Relaxed structures from a DFT study of a Ge vacancy near the interface of SiO2 on Si0.75Ge0.25(001) strained to Si

They can include metastable forms and reference structures, such as a clean host or a free molecule. Learned potentials proposed many of the starting structures, and made any amorphous part.

A periodic cell (Ge19H6O69Si113, charge +2), relaxed in HSE06:
207
Lattice="10.8886 0 0 0 10.8886 0 0.5327 0.1803 30.2467" pbc="T T T"
O 2.82 8.152 0.192
O 8.326 2.672 0.286
Si 4.39 4.108 0.637
Si 1.661 7.06 0.619
Si 3.936 9.28 0.649
Si 1.274 1.235 0.713
Si 9.144 9.076 0.748
Si 7.238 1.536 0.775
Si 7.459 7.34 0.782
Si 9.446 3.74 0.851
Si 2.815 5.385 1.879
Si 8.319 5.481 1.985
Si 0.088 8.162 1.976
Si 5.583 8.156 1.958
Si 2.805 10.874 1.985
Si 5.662 2.736 2.051
Si 8.281 10.809 2.102
Si 0.05 2.562 2.189
Si 4.203 1.356 3.322
Si 1.503 4.02 3.329
Si 4.208 6.73 3.282
Si 6.991 4.1 3.4
Si 9.698 6.761 3.384
Si 1.465 9.498 3.358
Si 6.854 9.5 3.416
Si 9.61 1.23 3.522
Si 2.87 2.701 4.718
Si 2.867 8.12 4.667
Si 8.293 8.132 4.719
Si 8.304 2.703 4.779
Ge 0.137 5.357 4.764
Ge 5.529 5.383 4.761
Ge 0.114 10.765 4.849
Ge 5.496 10.857 4.786
Ge 1.536 6.772 6.136
Si 4.153 9.441 6.147
Ge 1.518 1.33 6.161
Ge 6.927 1.347 6.171
Si 4.184 4.002 6.17
Si 9.657 4.002 6.178
Ge 6.944 6.776 6.154
Si 9.609 9.413 6.199
Si 2.867 5.38 7.545
Si 8.303 5.362 7.53
Si 5.534 8.124 7.535
Si 11.001 8.086 7.54
Si 2.836 10.795 7.544
Si 8.282 10.818 7.545
Si 5.534 2.666 7.56
Si 11.005 2.667 7.559
Si 4.187 1.272 8.894
Si 9.634 1.297 8.906
Si 1.507 4.005 8.891
Si 6.93 4.009 8.882
Si 9.65 6.726 8.892
Si 4.2 6.754 8.919
Si 1.483 9.425 8.902
Si 6.925 9.451 8.892
Si 2.883 2.672 10.246
Si 8.293 8.092 10.234
Si 8.264 2.666 10.267
Ge 5.585 5.368 10.298
Ge 11.013 5.357 10.289
Si 2.839 8.091 10.304
Ge 5.503 10.754 10.303
Ge 10.986 10.779 10.286
Ge 1.549 1.29 11.634
Si 9.618 3.987 11.648
Ge 6.905 1.284 11.675
Si 4.203 4.003 11.672
Ge 6.975 6.763 11.719
Si 9.604 9.394 11.653
Ge 1.518 6.71 11.753
Si 4.191 9.359 11.751
Si 10.992 2.64 12.945
Si 8.212 10.71 13.008
Si 5.484 2.662 13.11
Si 2.927 5.311 13.133
Si 8.377 5.414 13.116
Si 10.928 8.061 13.067
Si 2.881 10.802 13.067
Si 5.544 8.006 13.174
Si 9.634 1.213 14.184
Si 7.157 3.808 14.237
Si 1.459 3.943 14.338
Si 1.462 9.415 14.317
Si 4.231 1.236 14.528
Si 6.887 9.417 14.467
Si 4.305 6.566 14.626
Si 9.682 6.747 14.592
Si 10.964 10.797 15.575
Si 2.482 2.314 15.695
Si 8.465 2.579 15.703
Si 2.857 8.152 15.688
Ge 0.334 5.384 15.862
Si 8.228 8.129 15.887
Ge 5.631 10.838 15.943
O 1.139 1.152 16.199
Si 4.951 5.753 16.929
Si 10.059 3.698 17.02
Si 3.953 9.614 17.123
Si 9.449 9.755 17.109
Si 7.327 1.156 17.154
Si 1.982 6.599 17.162
O 2.374 2.754 17.308
O 5.515 4.287 17.443
Si 0.836 2.19 17.569
O 3.414 5.861 17.559
Ge 6.797 7.234 17.646
H 2.966 10.593 17.661
O 8.418 10.918 17.666
O 6.824 2.152 18.341
H 9.503 4.036 18.336
O 10.172 8.98 18.337
O 1.177 7.103 18.478
Si 6.297 3.639 18.744
Si 5.344 8.716 18.727
O 0.434 1.258 18.796
O 7.545 4.596 19.172
O 9.582 6.51 19.165
Si 10.713 7.682 19.165
Si 8.003 6.148 19.443
O 5.949 10.037 19.465
O 4.78 7.701 19.875
O 5.318 3.487 19.998
Si 10.901 1.341 20.39
O 11.111 8.222 20.624
O 9.303 1.27 20.678
O 4.643 1.033 20.775
O 0.554 2.776 20.851
Si 5.597 10.643 20.935
O 7.771 6.48 21.006
O 0.663 10.886 21.015
Si 4.603 2.605 21.159
O 3.083 3.068 21.22
Si 4.583 7.893 21.483
O 6.988 0.219 21.576
O 1.546 5.154 21.616
Si 10.873 9.512 21.578
O 9.268 9.75 21.651
Si 8.568 0.317 21.792
Si 1.648 3.528 21.786
O 3.079 7.42 21.805
O 4.851 9.471 21.778
O 5.618 6.991 22.325
Si 7.085 6.326 22.477
O 5.349 2.794 22.567
Si 2.327 6.21 22.575
O 7.018 4.766 22.89
O 0.614 9.245 23.015
O 8.816 0.878 23.272
O 1.324 3.016 23.27
O 3.449 5.323 23.324
O 7.892 7.117 23.623
Si 6.218 3.588 23.67
O 1.349 6.83 23.684
H 1.778 3.375 24.038
Si 0.693 8.197 24.236
O 7.174 2.543 24.434
Si 8.068 1.214 24.665
O 5.265 4.256 24.791
O 10.13 7.826 24.77
Si 3.899 5.104 24.855
Si 8.652 7.301 25.043
O 7.149 10.835 25.128
O 1.543 8.869 25.402
O 2.696 4.223 25.505
O 4.1 6.528 25.57
O 9.244 1.513 25.724
O 8.708 5.867 25.806
O 5.431 8.824 25.939
O 7.955 8.434 25.962
Si 6.85 9.598 26.15
H 2.98 10.712 26.345
O 0.732 2.683 26.366
Si 4.554 7.647 26.652
Si 2.225 9.512 26.715
Si 1.998 3.578 26.816
Si 10.126 2.244 26.853
O 9.363 3.629 27.233
Si 8.959 5.201 27.262
O 3.249 8.369 27.284
O 3.092 2.654 27.554
O 6.867 10.23 27.643
O 5.275 4.167 27.654
O 1.577 4.785 27.791
O 5.413 6.844 27.776
O 1.081 9.927 27.788
O 10.321 1.155 28.048
O 5.32 1.465 28.018
O 10.154 6.038 27.995
O 7.59 5.343 28.097
Si 4.531 2.849 28.251
Si 6.009 5.45 28.345
Si 6.114 0.25 28.74
Si 0.566 5.514 28.807
Si 11 10.756 28.779
O 9.906 9.736 29.424
O 1.393 6.69 29.544
H 7.707 7.277 29.599
O 5.093 10.193 29.575
O 7.195 0.932 29.72
O 4.363 3.158 29.835
O 10.925 4.432 29.878
H 2.383 2.365 30.012
O 5.744 5.369 29.952
O 0.926 0.355 30.085

A periodic cell (Ge39H12O138Si226, charge +2), relaxed in HSE06:
415
Lattice="10.8886 10.8886 0 -10.8886 10.8886 0 0.5327 0.1803 30.2467" pbc="T T T"
O -8.061 8.179 0.193
O 2.827 8.185 0.176
O -2.553 2.7 0.287
O -2.552 13.586 0.278
Si 1.671 7.092 0.616
Si 3.946 9.308 0.641
Si -6.477 15.014 0.635
Si 4.408 15.014 0.648
Si 1.668 17.973 0.618
Si -1.725 9.105 0.744
Si -6.944 9.304 0.658
Si -9.602 12.148 0.731
Si 1.287 12.15 0.704
Si -3.418 7.368 0.783
Si -3.633 12.448 0.779
Si 7.252 12.446 0.775
Si -1.434 14.656 0.848
Si -3.426 18.25 0.785
Si -1.741 19.988 0.761
Si -1.433 3.767 0.857
Si 2.831 5.415 1.867
Si 2.828 16.299 1.876
Si -2.56 5.51 1.99
Si -5.293 8.185 1.964
Si 0.101 8.196 1.978
Si 5.59 8.19 1.955
Si -8.067 10.901 1.996
Si 2.821 10.906 1.979
Si -2.561 16.394 1.987
Si 0.095 19.078 1.977
Si -2.585 10.838 2.103
Si 8.294 10.839 2.108
Si -5.21 13.648 2.055
Si 5.677 13.644 2.058
Si 0.068 2.601 2.195
Si 0.064 13.48 2.179
Si 1.521 4.059 3.327
Si -6.673 6.761 3.281
Si 4.214 6.77 3.271
Si -6.673 12.28 3.326
Si 4.212 12.275 3.324
Si 1.516 14.934 3.324
Si -3.889 4.129 3.403
Si -1.18 6.795 3.384
Si -9.416 9.526 3.358
Si -4.018 9.533 3.415
Si 1.48 9.535 3.354
Si 6.861 9.533 3.414
Si -3.888 15.02 3.402
Si -1.183 17.679 3.384
Si -1.262 12.157 3.521
Si 9.621 12.156 3.522
Si -8.015 8.15 4.67
Si -2.581 8.168 4.724
Si 2.878 8.156 4.669
Si -8.006 13.629 4.721
Si 2.879 13.62 4.723
Ge -5.346 16.323 4.747
Si -2.588 19.055 4.718
Si -2.577 2.735 4.783
Ge 0.152 5.396 4.761
Ge 0.135 10.808 4.845
Ge -5.372 10.897 4.783
Ge 5.51 10.894 4.786
Si -2.572 13.627 4.783
Ge 0.15 16.277 4.757
Ge 5.54 16.308 4.76
Ge 0.123 21.688 4.843
Ge 1.545 6.811 6.137
Si -6.723 9.484 6.135
Si 4.166 9.482 6.146
Ge 1.541 17.69 6.137
Si -1.22 4.04 6.169
Ge -3.934 6.813 6.154
Si -1.258 9.458 6.193
Ge -9.37 12.26 6.151
Ge -3.949 12.274 6.174
Ge 1.531 12.255 6.171
Ge 6.932 12.271 6.177
Si -1.215 14.929 6.177
Si 4.196 14.928 6.167
Si -6.687 14.951 6.154
Ge -3.94 17.707 6.154
Si -1.277 20.343 6.194
Si -2.572 5.397 7.525
Si 2.879 5.421 7.545
Si 0.129 8.133 7.541
Si -5.347 8.17 7.526
Si 5.547 8.173 7.539
Si -8.043 10.842 7.525
Si -2.582 10.862 7.542
Si -5.334 13.625 7.543
Si -2.573 16.294 7.524
Si 2.879 16.305 7.546
Si 0.112 19.012 7.531
Si 0.119 2.702 7.553
Si 2.859 10.837 7.554
Si 8.29 10.855 7.551
Si 0.133 13.6 7.566
Si 5.544 13.598 7.565
Si -6.704 12.247 8.848
Si 1.511 4.044 8.879
Si -1.223 6.766 8.877
Si 4.205 6.807 8.915
Si -3.948 9.495 8.876
Si 1.503 9.47 8.908
Si 6.92 9.505 8.908
Si -1.236 12.231 8.912
Si 4.202 12.208 8.909
Si 9.629 12.237 8.909
Si -3.929 14.942 8.89
Si 1.528 14.932 8.903
Si 6.945 14.939 8.884
Si -1.241 17.658 8.891
Si 4.209 17.689 8.91
Si 1.48 20.365 8.875
Si -2.581 8.128 10.216
Ge -5.37 10.864 10.226
Si -8.019 13.59 10.245
Si -2.597 19.024 10.239
Ge 0.133 5.384 10.273
Si 2.865 8.15 10.319
Ge 0.129 10.839 10.291
Ge 5.528 10.826 10.339
Si -2.581 13.611 10.287
Si 2.907 13.608 10.272
Si 8.27 13.596 10.279
Ge -5.305 16.297 10.282
Ge 0.131 16.291 10.282
Ge 5.593 16.307 10.288
Si 2.834 19.042 10.269
Ge 0.096 21.706 10.271
Si -1.276 4.057 11.648
Si -1.26 9.431 11.623
Si -6.707 9.505 11.637
Ge -9.366 12.217 11.644
Ge 1.54 6.733 11.721
Ge -3.889 6.803 11.702
Si 9.592 9.456 11.656
Ge -3.967 12.225 11.659
Ge 1.573 12.227 11.663
Ge 6.885 12.276 11.728
Si -6.69 14.927 11.654
Si -1.205 14.904 11.692
Si 4.235 14.945 11.69
Ge -3.933 17.694 11.706
Ge 1.503 17.674 11.723
Si 4.189 9.445 11.783
Si 0.077 2.676 12.943
Si 0.077 8.089 13.018
Si -5.328 8.201 12.989
Si -2.641 10.765 12.971
Si 8.208 10.775 13.009
Si 0.195 13.586 13.036
Si 2.932 5.339 13.129
Si -2.519 5.419 13.113
Si -8.036 10.822 13.062
Si 2.896 10.893 13.138
Si -5.433 13.57 13.092
Si -2.536 16.328 13.08
Si 2.927 16.297 13.077
Si 0.013 18.994 13.061
Si 5.542 8.059 13.172
Si 5.544 13.671 13.175
Si -1.208 12.105 14.174
Si 9.59 12.18 14.227
Si -3.71 14.666 14.181
Si 1.461 3.962 14.324
Si 1.458 9.438 14.293
Si 1.441 20.317 14.343
Si -3.977 9.468 14.409
Si 1.574 14.927 14.418
Si 4.275 17.752 14.377
Si -1.18 6.778 14.518
Si 6.865 9.49 14.465
Si -6.675 12.137 14.518
Si 6.992 15.025 14.505
Si 4.308 6.606 14.615
Si 4.193 12.313 14.571
Si -1.277 17.677 14.559
Si 0.044 10.737 15.596
Si 10.939 10.834 15.555
Si 2.476 2.335 15.696
Si 2.854 8.184 15.667
Si -2.428 13.45 15.664
Si 8.404 13.552 15.702
Si 2.821 19.024 15.717
Ge 0.323 5.399 15.834
Si -2.587 8.191 15.808
Ge 0.22 16.297 15.81
Ge -5.103 5.736 15.859
Si 8.185 8.174 15.882
Ge -5.266 10.831 15.912
Ge 5.597 10.933 15.916
Si 3.032 13.856 15.969
O 1.142 1.164 16.195
O 1.052 11.812 16.298
Si 4.939 5.783 16.904
Si -0.838 3.711 17.01
Si -0.805 14.52 16.962
Si 1.972 6.615 17.114
Si -6.91 9.576 17.111
Si -1.452 9.749 17.083
Si 3.941 9.671 17.094
Si 9.429 9.783 17.099
Si -3.571 12.034 17.113
Si 4.22 15.49 17.11
Si 1.818 17.456 17.143
Si 7.316 12.083 17.153
O 2.368 2.761 17.314
O -5.378 15.199 17.404
O 3.399 5.868 17.526
Ge -3.919 7.167 17.507
Si 0.807 12.915 17.46
O 2.316 13.519 17.46
Si 0.823 2.2 17.558
O -2.495 10.909 17.647
O 8.402 10.944 17.636
Ge 6.76 7.279 17.658
H 2.941 10.613 17.658
O 3.033 16.492 17.659
H -7.835 10.551 17.758
O -0.803 8.924 18.336
O -4.078 13.043 18.292
H -1.371 14.873 18.274
H -1.312 4.077 18.35
O 1.168 7.112 18.436
O 6.84 12.956 18.436
O 5.035 14.889 18.379
O 1.102 18.106 18.446
O -0.807 19.935 18.394
Si -5.494 8.571 18.624
Si 5.272 8.748 18.729
Si -4.6 14.53 18.695
O 0.42 1.257 18.784
O 0.299 12.145 18.779
Si -0.185 7.654 19.144
Si 6.336 14.322 19.143
O -3.357 15.486 19.141
O -1.34 17.418 19.143
O -3.335 4.511 19.202
O -1.268 6.436 19.218
Si -0.243 18.62 19.17
Si -2.852 6.059 19.418
O -4.862 9.889 19.384
Si -2.91 17.038 19.418
O 5.814 10.049 19.554
O -6.059 7.587 19.805
O 4.69 7.689 19.84
O -5.579 14.362 19.955
Si 0.001 1.293 20.373
Si 0.046 12.213 20.375
O 0.245 8.194 20.598
O 5.867 13.981 20.628
O -6.166 11.864 20.651
O 9.294 12.086 20.679
O 0.156 19.099 20.654
Si -5.235 10.561 20.821
O -1.538 12.181 20.752
O 0.536 2.712 20.885
O 0.705 13.593 20.859
O -3.143 6.403 20.98
O -10.209 10.851 20.995
O 0.7 10.854 20.977
O -3.107 17.34 21.001
Si 5.579 10.515 21.091
Si -6.262 13.423 21.088
O 3.09 2.958 21.178
O 4.568 11.756 21.195
O 3.274 14.002 21.224
Si -6.288 7.834 21.4
Si 4.546 7.757 21.458
Si 0.027 9.489 21.544
O -3.862 11.035 21.501
Si 4.694 13.332 21.525
O 1.539 5.058 21.615
O -1.577 9.725 21.642
O 7.011 10.978 21.64
O 1.619 15.973 21.645
Si 0.024 20.389 21.625
O -6.024 9.418 21.67
O 3.096 18.259 21.747
Si 1.673 3.434 21.781
O 3.027 7.344 21.792
O 9.329 9.764 21.849
Si -2.293 11.17 21.785
Si 1.793 14.351 21.779
O 4.929 9.271 21.9
Si 8.576 11.196 21.854
O 5.536 6.741 22.216
O -5.277 6.955 22.292
Si -3.833 6.25 22.448
Si -3.838 17.113 22.434
O -5.534 13.611 22.513
Si 2.278 6.142 22.569
Si 2.383 17.062 22.57
O -3.818 15.55 22.844
O -3.949 4.693 22.89
O 0.666 9.219 22.983
O 5.177 13.564 23.044
O 0.757 20.117 23.02
O 1.402 2.92 23.279
O 3.403 5.278 23.334
O -2.094 11.696 23.286
O 8.764 11.91 23.279
O 1.52 13.8 23.265
O 3.524 16.23 23.36
O -3.028 7.04 23.602
Si -4.671 14.408 23.621
O -3.164 17.956 23.633
O 1.278 6.767 23.658
O 1.397 17.678 23.678
Si 6.206 14.504 23.863
H 1.856 3.309 24.032
H 1.955 14.196 24.025
Si 0.668 8.163 24.197
Si 0.687 19.024 24.206
O -3.739 13.375 24.427
O -0.829 18.657 24.526
O 7.228 13.53 24.642
O -0.814 7.865 24.697
Si -2.819 12.07 24.672
Si 8.087 12.159 24.722
O -5.616 15.114 24.729
Si 3.918 5.086 24.842
Si 3.916 16.062 24.912
Si -2.26 7.277 25.007
O 5.353 15.338 24.955
Si -2.281 18.178 24.973
O 7.17 10.871 25.138
O -3.729 10.812 25.166
O 1.508 8.784 25.402
O 2.732 4.223 25.539
O 4.155 6.52 25.533
O 2.739 15.12 25.522
O 1.389 19.614 25.511
O 3.998 17.501 25.617
O -1.633 12.412 25.71
O -2.142 5.853 25.781
O 9.302 12.374 25.76
O -2.172 16.772 25.784
O -2.975 8.382 25.95
O 8 8.463 25.913
O 5.469 8.826 25.929
O -5.482 8.855 25.984
Si 6.883 9.614 26.14
Si -4.037 9.579 26.179
H -8.035 10.675 26.17
H 2.952 10.675 26.244
O 0.747 2.707 26.401
O 0.753 13.588 26.355
Si 4.584 7.644 26.622
Si -6.373 7.696 26.7
Si -8.738 9.503 26.702
Si 2.217 9.481 26.671
Si 2.022 3.59 26.846
Si -0.744 13.144 26.834
Si 2.019 14.476 26.822
Si -0.745 2.264 26.888
O -1.534 3.64 27.241
O 3.27 8.362 27.241
O -1.507 14.533 27.207
Si -1.911 16.107 27.238
Si -1.922 5.217 27.253
O -7.66 8.447 27.332
O 6.892 10.238 27.638
O -7.777 13.542 27.575
O 3.104 13.548 27.569
O -5.588 15.054 27.643
O -3.99 10.212 27.673
O 5.281 15.071 27.679
O 1.607 4.804 27.814
O 5.43 6.843 27.757
O -5.512 6.862 27.8
O 1.102 9.93 27.763
O 1.595 15.684 27.794
O 1.074 20.883 27.805
O -0.72 6.049 27.979
O -0.545 12.052 28.026
O -5.541 12.354 28.009
O 5.34 12.369 28.013
O -0.711 16.946 27.96
O -3.3 5.394 28.067
O 10.327 12.098 28.111
O -3.276 16.244 28.079
Si -6.33 13.738 28.254
Si 4.544 13.748 28.267
Si -4.858 16.342 28.332
Si 6.01 16.363 28.351
Si -4.751 11.143 28.749
Si 6.137 11.153 28.734
Si 0.577 5.54 28.81
Si 0.14 10.767 28.761
Si 10.997 10.794 28.818
Si 0.579 16.426 28.797
O -0.955 9.755 29.415
O 9.902 9.762 29.434
O 1.394 6.726 29.539
O 1.406 17.603 29.533
H -3.173 7.303 29.601
O -5.785 10.213 29.58
O 5.11 10.209 29.56
H -3.173 18.188 29.6
O -3.676 11.841 29.723
O 7.213 11.843 29.714
O -6.495 14.054 29.835
O 4.382 14.055 29.85
O 0.038 4.461 29.877
O 0.03 15.354 29.864
O -5.122 16.266 29.936
H 2.392 2.366 30.002
H 2.388 13.291 30.008
O 5.771 16.27 29.96
O -9.967 11.257 30.132
O 0.963 11.265 30.055
